Relaxed structures from a DFT study of SiC(CH3)(NCH3)2 adsorbed on Ir(111)

They can include metastable forms and reference structures, such as a clean host or a free molecule. Learned potentials proposed many of the starting structures, and made any amorphous part.

A slab (C4H9Ir96N2Si), relaxed in rev-vdW-DF2 with the first 64 atoms held:
112
Lattice="10.9144 0 0 -5.4572 9.4522 0 0 0 30" pbc="T T F"
Ir 1.364 0.788 6
Ir 4.093 0.788 6
Ir 6.822 0.788 6
Ir 9.55 0.788 6
Ir 0 3.151 6
Ir 2.729 3.151 6
Ir 5.457 3.151 6
Ir 8.186 3.151 6
Ir -1.364 5.514 6
Ir 1.364 5.514 6
Ir 4.093 5.514 6
Ir 6.822 5.514 6
Ir -2.729 7.877 6
Ir 0 7.877 6
Ir 2.729 7.877 6
Ir 5.457 7.877 6
Ir 0 0 8.228
Ir 2.729 0 8.228
Ir 5.457 0 8.228
Ir 8.186 0 8.228
Ir -1.364 2.363 8.228
Ir 1.364 2.363 8.228
Ir 4.093 2.363 8.228
Ir 6.822 2.363 8.228
Ir -2.729 4.726 8.228
Ir 0 4.726 8.228
Ir 2.729 4.726 8.228
Ir 5.457 4.726 8.228
Ir -4.093 7.089 8.228
Ir -1.364 7.089 8.228
Ir 1.364 7.089 8.228
Ir 4.093 7.089 8.228
Ir 0 1.575 10.456
Ir 2.729 1.575 10.456
Ir 5.457 1.575 10.456
Ir 8.186 1.575 10.456
Ir -1.364 3.938 10.456
Ir 1.364 3.938 10.456
Ir 4.093 3.938 10.456
Ir 6.822 3.938 10.456
Ir -2.729 6.301 10.456
Ir 0 6.301 10.456
Ir 2.729 6.301 10.456
Ir 5.457 6.301 10.456
Ir -4.093 8.665 10.456
Ir -1.364 8.665 10.456
Ir 1.364 8.665 10.456
Ir 4.093 8.665 10.456
Ir 1.364 0.788 12.684
Ir 4.093 0.788 12.684
Ir 6.822 0.788 12.684
Ir 9.55 0.788 12.684
Ir 0 3.151 12.684
Ir 2.729 3.151 12.684
Ir 5.457 3.151 12.684
Ir 8.186 3.151 12.684
Ir -1.364 5.514 12.684
Ir 1.364 5.514 12.684
Ir 4.093 5.514 12.684
Ir 6.822 5.514 12.684
Ir -2.729 7.877 12.684
Ir 0 7.877 12.684
Ir 2.729 7.877 12.684
Ir 5.457 7.877 12.684
Ir 2.73 0.007 14.882
Ir 6.82 2.342 14.892
Ir 9.553 2.339 14.895
Ir 1.361 2.359 14.902
Ir 4.099 2.36 14.903
Ir -2.723 4.717 14.879
Ir 0.017 4.718 14.885
Ir 5.451 4.717 14.879
Ir -4.095 7.094 14.873
Ir -1.357 7.097 14.874
Ir 1.39 7.096 14.891
Ir 4.08 7.092 14.886
Ir 0.04 9.432 14.943
Ir 2.733 9.428 14.932
Ir 5.428 9.428 14.947
Ir 2.738 4.772 14.962
Ir -0.04 6.247 17.018
Ir 5.523 6.235 17.021
Ir 0.033 1.573 17.09
Ir 2.736 1.571 17.077
Ir 5.441 1.574 17.085
Ir 8.19 1.681 17.107
Ir -1.344 3.932 17.064
Ir 1.371 3.936 17.091
Ir 4.11 3.924 17.097
Ir 6.831 3.938 17.066
Ir -2.716 6.289 17.054
Ir -4.043 8.66 17.07
Ir -1.393 8.668 17.068
Ir 1.257 8.601 17.278
Ir 4.221 8.591 17.268
Ir 2.756 6.199 17.571
Si 8.208 0.275 18.869
N 1.613 7.414 19.005
N 3.887 7.414 19.006
H -0.304 6.511 19.214
H 5.805 6.514 19.216
C 0.493 6.953 19.84
C 5.013 6.967 19.841
C 2.749 7.961 19.767
H 0.042 7.804 20.376
H 5.468 7.829 20.358
H 0.831 6.178 20.545
H 4.681 6.205 20.561
C 2.749 7.8 21.266
H 2.75 6.745 21.585
H 1.865 8.291 21.692
H 3.632 8.294 21.692

A slab (C4H9Ir96N2Si), relaxed in rev-vdW-DF2 with the first 64 atoms held:
112
Lattice="10.9144 0 0 -5.4572 9.4522 0 0 0 30" pbc="T T F"
Ir 1.364 0.788 6
Ir 4.093 0.788 6
Ir 6.822 0.788 6
Ir 9.55 0.788 6
Ir 0 3.151 6
Ir 2.729 3.151 6
Ir 5.457 3.151 6
Ir 8.186 3.151 6
Ir -1.364 5.514 6
Ir 1.364 5.514 6
Ir 4.093 5.514 6
Ir 6.822 5.514 6
Ir -2.729 7.877 6
Ir 0 7.877 6
Ir 2.729 7.877 6
Ir 5.457 7.877 6
Ir 0 0 8.228
Ir 2.729 0 8.228
Ir 5.457 0 8.228
Ir 8.186 0 8.228
Ir -1.364 2.363 8.228
Ir 1.364 2.363 8.228
Ir 4.093 2.363 8.228
Ir 6.822 2.363 8.228
Ir -2.729 4.726 8.228
Ir 0 4.726 8.228
Ir 2.729 4.726 8.228
Ir 5.457 4.726 8.228
Ir -4.093 7.089 8.228
Ir -1.364 7.089 8.228
Ir 1.364 7.089 8.228
Ir 4.093 7.089 8.228
Ir 0 1.575 10.456
Ir 2.729 1.575 10.456
Ir 5.457 1.575 10.456
Ir 8.186 1.575 10.456
Ir -1.364 3.938 10.456
Ir 1.364 3.938 10.456
Ir 4.093 3.938 10.456
Ir 6.822 3.938 10.456
Ir -2.729 6.301 10.456
Ir 0 6.301 10.456
Ir 2.729 6.301 10.456
Ir 5.457 6.301 10.456
Ir -4.093 8.665 10.456
Ir -1.364 8.665 10.456
Ir 1.364 8.665 10.456
Ir 4.093 8.665 10.456
Ir 1.364 0.788 12.684
Ir 4.093 0.788 12.684
Ir 6.822 0.788 12.684
Ir 9.55 0.788 12.684
Ir 0 3.151 12.684
Ir 2.729 3.151 12.684
Ir 5.457 3.151 12.684
Ir 8.186 3.151 12.684
Ir -1.364 5.514 12.684
Ir 1.364 5.514 12.684
Ir 4.093 5.514 12.684
Ir 6.822 5.514 12.684
Ir -2.729 7.877 12.684
Ir 0 7.877 12.684
Ir 2.729 7.877 12.684
Ir 5.457 7.877 12.684
Ir 2.737 0 14.932
Ir 9.547 2.348 14.87
Ir 1.364 2.358 14.873
Ir 6.808 2.352 14.87
Ir -0.001 4.726 14.889
Ir 2.734 4.716 14.894
Ir 5.448 4.722 14.904
Ir 8.173 4.728 14.872
Ir -4.089 7.124 14.933
Ir -1.36 7.091 14.873
Ir 1.363 7.093 14.889
Ir 4.104 7.091 14.891
Ir -5.421 9.431 14.927
Ir 2.723 9.443 14.908
Ir 4.067 2.336 14.957
Ir -0.029 9.434 14.953
Ir -0.061 1.609 17.016
Ir -2.709 6.22 17.014
Ir 5.548 1.607 17.111
Ir 8.195 1.582 17.063
Ir -1.364 3.927 17.053
Ir 6.835 3.928 17.062
Ir 1.36 3.96 17.066
Ir 4.089 3.965 17.093
Ir 0.031 6.271 17.069
Ir 2.741 6.293 17.082
Ir 5.448 6.295 17.086
Ir 1.402 8.626 17.092
Ir 4.09 8.639 17.092
Ir 2.68 1.619 17.276
Ir -1.333 8.588 17.285
Ir -4.137 8.623 17.482
Si 4.359 0.943 18.948
N 1.746 0.753 18.971
N -2.578 8.23 18.966
H 0.016 1.988 19.176
H -2.405 6.11 19.162
C 2.763 0.024 19.743
C 0.787 1.494 19.801
C -2.43 7.023 19.792
H -1.472 7.051 20.337
H 1.304 2.3 20.351
H 0.264 0.817 20.491
H -3.28 6.918 20.483
C -2.88 9.364 21.235
H -3.803 8.833 21.518
H 2.554 0.915 21.681
H -2.024 8.836 21.677
